Relaxed structures: Fm-3m Pd(111) on P63/mmc Ti3Al(10-10)

4 cells of Pd(111) on 1 of Ti3Al(10-10), with [1-21] along [0001]; the film is strained by +4.2% and −3.1% in the plane and −0.2% along its normal. The learned potential PET-MAD placed the film on the substrate, for up to three pairs of terminations. DFT then relaxed up to 6 Å on each side of the interface, with the rest of the substrate held and the rest of the film rigid, and the same atoms of each slab alone.

The interface (Al6Pd24Ti18), relaxed in r2SCAN+rVV10:
48
Lattice="4.6238 0 0 0 5.7405 0 0 0 40.32" pbc="T T F"
Ti 3.464 1.369 7.156
Ti 3.464 4.375 7.153
Al 1.153 2.872 7.814
Ti 1.155 0.001 7.938
Al 3.465 0.002 9.548
Ti 3.466 2.871 9.455
Ti 1.155 1.414 10.312
Ti 1.153 4.33 10.312
Ti 3.468 1.405 12.01
Ti 3.468 4.335 12.01
Al 1.156 0 12.821
Ti 1.156 2.87 12.856
Ti 3.468 0 14.444
Al 3.468 2.87 14.478
Ti 1.156 1.465 15.29
Ti 1.156 4.276 15.29
Ti 3.474 1.477 16.994
Ti 3.474 4.264 16.994
Ti 1.164 0 17.802
Al 1.163 2.87 17.771
Ti 3.479 2.87 19.445
Al 3.481 0 19.47
Ti 1.17 1.428 20.128
Ti 1.17 4.312 20.128
Pd 3.54 1.436 21.689
Pd 3.54 4.305 21.689
Pd 1.248 0 22.164
Pd 1.237 2.87 22.151
Pd 2.922 0 24.227
Pd 2.925 2.87 24.193
Pd 0.555 1.437 24.341
Pd 0.555 4.303 24.341
Pd 4.534 0 26.539
Pd 2.235 1.44 26.498
Pd 4.528 2.87 26.536
Pd 2.235 4.3 26.498
Pd 3.89 1.434 28.744
Pd 1.578 2.87 28.744
Pd 3.89 4.305 28.744
Pd 1.578 5.74 28.744
Pd 3.243 0 30.956
Pd 0.931 1.435 30.956
Pd 3.243 2.87 30.956
Pd 0.931 4.306 30.956
Pd 0.305 0.001 33.195
Pd 2.617 1.436 33.195
Pd 0.305 2.871 33.195
Pd 2.617 4.306 33.195

The strained slab of Fm-3m Pd(111) alone (Pd24), relaxed in r2SCAN+rVV10:
24
Lattice="4.6238 0 0 0 5.7405 0 0 0 25.6" pbc="T T F"
Pd 1.204 0.003 7.241
Pd 3.517 1.438 7.239
Pd 1.204 2.873 7.241
Pd 3.517 4.308 7.239
Pd 2.886 0.001 9.48
Pd 0.574 1.437 9.484
Pd 2.886 2.872 9.48
Pd 0.574 4.307 9.484
Pd 2.238 1.434 11.693
Pd 4.549 2.869 11.695
Pd 2.238 4.305 11.693
Pd 4.549 5.739 11.695
Pd 3.886 1.433 13.91
Pd 1.575 2.868 13.91
Pd 3.886 4.303 13.91
Pd 1.575 5.738 13.91
Pd 0.928 1.434 16.122
Pd 3.24 2.869 16.122
Pd 0.928 4.304 16.122
Pd 3.24 5.739 16.122
Pd 2.614 1.434 18.361
Pd 0.302 2.87 18.361
Pd 2.614 4.305 18.361
Pd 0.302 5.74 18.361

The interface (Al6Pd24Ti18), relaxed in r2SCAN+rVV10:
48
Lattice="4.6238 0 0 0 5.7405 0 0 0 40.32" pbc="T T F"
Ti 3.467 0.005 7.133
Al 3.466 2.874 7.172
Ti 1.154 1.465 7.986
Ti 1.161 4.28 7.987
Ti 3.465 1.438 9.622
Ti 3.468 4.302 9.624
Ti 1.156 0.003 10.481
Al 1.152 2.872 10.455
Al 3.468 0 12.1
Ti 3.468 2.87 12.066
Ti 1.156 1.405 12.912
Ti 1.156 4.335 12.912
Ti 3.468 1.405 14.603
Ti 3.468 4.335 14.603
Al 1.156 0 15.415
Ti 1.156 2.87 15.449
Al 3.47 2.867 17.099
Ti 3.461 5.737 17.077
Ti 1.155 1.488 17.831
Ti 1.156 4.251 17.832
Ti 3.514 1.442 19.633
Ti 3.514 4.272 19.636
Al 1.205 2.861 20.203
Ti 1.245 5.733 20.187
Pd 4.031 2.858 21.921
Pd 4.029 5.728 21.921
Pd 1.769 1.438 22.14
Pd 1.769 4.28 22.14
Pd 3.389 1.418 24.311
Pd 3.389 4.296 24.311
Pd 1.053 5.728 24.347
Pd 1.04 2.858 24.352
Pd 0.39 1.42 26.576
Pd 2.704 2.857 26.561
Pd 0.39 4.293 26.576
Pd 2.704 5.727 26.568
Pd 2.062 1.421 28.796
Pd 4.374 2.857 28.796
Pd 2.062 4.292 28.796
Pd 4.374 5.727 28.796
Pd 3.727 1.422 31.008
Pd 1.415 2.857 31.008
Pd 3.727 4.292 31.008
Pd 1.415 5.728 31.008
Pd 0.789 1.423 33.248
Pd 3.101 2.858 33.248
Pd 0.789 4.293 33.248
Pd 3.101 5.728 33.248
